Relaxed surfaces of ReWAl2Ge2 (P4mm)

Miller indices refer to the conventional cell with roughly a = 3.2 Å, c = 8.2 Å. A slab's termination, or an adsorbate's site, needn't be the most stable one. Unless it was free, the lattice is the bulk crystal's, which may come from another functional.

A (001) slab (4 Al, 4 Ge, 2 Re and 2 W atoms), relaxed in LDA with the first 4 atoms held:
12
Lattice="3.2156 0 0 0 3.2156 0 0 0 29.8092" pbc="T T F"
W 1.608 1.608 12.88
Ge 0 0 14.197
Al 1.608 1.608 15.613
Re 0 0 16.993
Al 1.608 1.608 7.501
Re 0 0 8.78
Ge 1.608 1.608 10.099
Al 0 0 11.486
Ge 1.608 1.608 18.269
Al 0 0 19.646
W 1.608 1.608 21.067
Ge 0 0 22.274

A (001) slab (4 Al, 4 Ge, 2 Re and 2 W atoms), relaxed in LDA with the first 4 atoms held:
12
Lattice="3.2156 0 0 0 3.2156 0 0 0 29.8198" pbc="T T F"
Re 0 0 12.925
Ge 1.608 1.608 14.207
Al 0 0 15.613
W 1.608 1.608 17.055
Al 0 0 7.526
W 1.608 1.608 8.842
Ge 0 0 10.167
Al 1.608 1.608 11.569
Ge 0 0 18.358
Al 1.608 1.608 19.753
Re 0 0 21.089
Ge 1.608 1.608 22.348

A (110) slab (10 Al, 10 Ge, 5 Re and 5 W atoms), relaxed in LDA:
30
Lattice="4.5476 0 0 0 8.2427 0 0 0 23.8351" pbc="T T F"
Ge 4.362 5.634 7.048
Ge 2.073 1.263 7.232
Al 4.224 2.601 7.23
Al 2.114 6.894 7.335
Re 4.405 8.231 7.502
W 1.819 4.102 7.629
W 0.053 4.104 9.444
Ge 4.542 1.286 9.624
Al 0.002 6.867 9.612
Al 2.309 2.629 9.681
Ge 2.33 5.511 9.695
Re 2.258 8.241 9.651
Ge 2.272 1.281 11.907
Al 4.545 2.714 11.907
W 2.272 4.129 11.907
Ge 4.545 5.434 11.907
Al 2.272 6.877 11.907
Re 4.545 8.242 11.907
Al 2.234 2.629 14.132
Ge 2.213 5.511 14.118
Ge 0.001 1.286 14.19
Al 4.541 6.867 14.202
Re 2.285 8.241 14.162
W 4.49 4.104 14.369
W 2.724 4.102 16.184
Re 0.138 8.231 16.311
Al 2.429 6.894 16.478
Ge 2.47 1.263 16.581
Al 0.319 2.601 16.583
Ge 0.181 5.634 16.766

A (103) slab (10 Al, 10 Ge, 5 Re and 5 W atoms), relaxed in LDA with the first 6 atoms held:
30
Lattice="3.2156 0 0 0 12.6887 0 0 0 23.1715" pbc="T T F"
Ge 1.608 7.417 11.548
Ge 0 1.1 11.58
Al 1.608 3.243 11.612
Re 0 5.362 11.618
Al 0 9.552 11.572
W 1.608 11.711 11.624
Ge 1.608 12.238 7.344
Al 0 1.957 7.364
Ge 0 6.016 7.406
Al 1.608 8.269 7.434
W 1.608 4.031 7.532
Re 0 10.331 7.611
W 1.608 1.541 9.452
Ge 0 3.599 9.533
Al 1.608 5.745 9.528
Re 0 7.834 9.497
Ge 1.608 9.928 9.53
Al 0 12.087 9.501
Al 0 7.109 13.611
Al 1.608 0.817 13.654
Re 0 2.942 13.705
Ge 1.608 4.96 13.675
Ge 0 11.337 13.691
W 1.608 9.244 13.789
Re 0 0.428 15.599
W 1.608 6.776 15.634
Ge 1.608 2.413 15.779
Al 0 4.633 15.808
Ge 0 8.805 15.803
Al 1.608 11.118 15.875

A (111) slab (20 Al, 20 Ge, 10 Re and 10 W atoms), relaxed in LDA with the first 22 atoms held:
60
Lattice="8.8477 0 0 -2.3374 8.7896 0 0 0 25.6995" pbc="T T F"
Ge 7.131 4.249 10.997
Ge 5.962 8.644 10.997
Al 0.177 2.4 11.37
Al -0.992 6.795 11.37
W 2.105 0.56 11.754
W 0.936 4.954 11.754
Ge 2.747 3.083 12.104
Ge 1.578 7.478 12.104
Al 4.65 1.237 12.48
Al 3.482 5.631 12.48
Re 5.352 3.776 12.848
Re 4.184 8.171 12.848
Ge 7.131 1.896 13.189
Ge 5.962 6.291 13.189
Al 0.177 0.047 13.562
Al -0.992 4.442 13.562
W 0.936 2.602 13.946
W -0.233 6.996 13.946
Ge 2.747 0.73 14.296
Ge 1.578 5.125 14.296
Al 3.482 3.279 14.672
Al 2.313 7.673 14.672
Ge 4.111 3.524 7.644
W 3.174 1.239 7.713
Ge 2.722 8.035 7.864
Al 5.849 1.67 8.142
Al 4.688 6.031 8.162
Re 6.444 4.132 8.603
Re 5.21 8.494 8.6
Ge -0.559 2.231 8.728
Ge -1.717 6.607 8.684
Al 1.223 0.241 9.125
Al 0.154 4.753 9.139
W 2.156 2.74 9.468
W 0.912 7.366 9.534
Ge 2.618 5.393 9.785
Ge 4.014 1.012 10.051
Al 4.631 3.622 10.311
Al 3.483 7.91 10.349
Re 6.519 1.731 10.689
Re 5.359 6.127 10.677
Re 5.374 1.423 15.032
Re 4.162 5.81 14.99
Ge 4.795 8.38 15.341
Ge 5.972 3.913 15.355
Al 6.586 6.499 15.586
Al 7.919 2.087 15.958
W 0.953 0.152 16.115
W -0.359 4.793 16.212
Ge 1.551 2.78 16.562
Ge 0.573 7.285 16.606
Al 3.459 0.965 16.882
Al 2.328 5.285 16.902
Re 4.203 3.453 17.082
Re 3.087 7.815 17.078
Ge 4.803 5.897 17.552
Ge 5.768 1.461 17.657
Al 5.578 8.437 17.8
Al 6.695 3.833 17.876
W -1.398 6.355 17.904
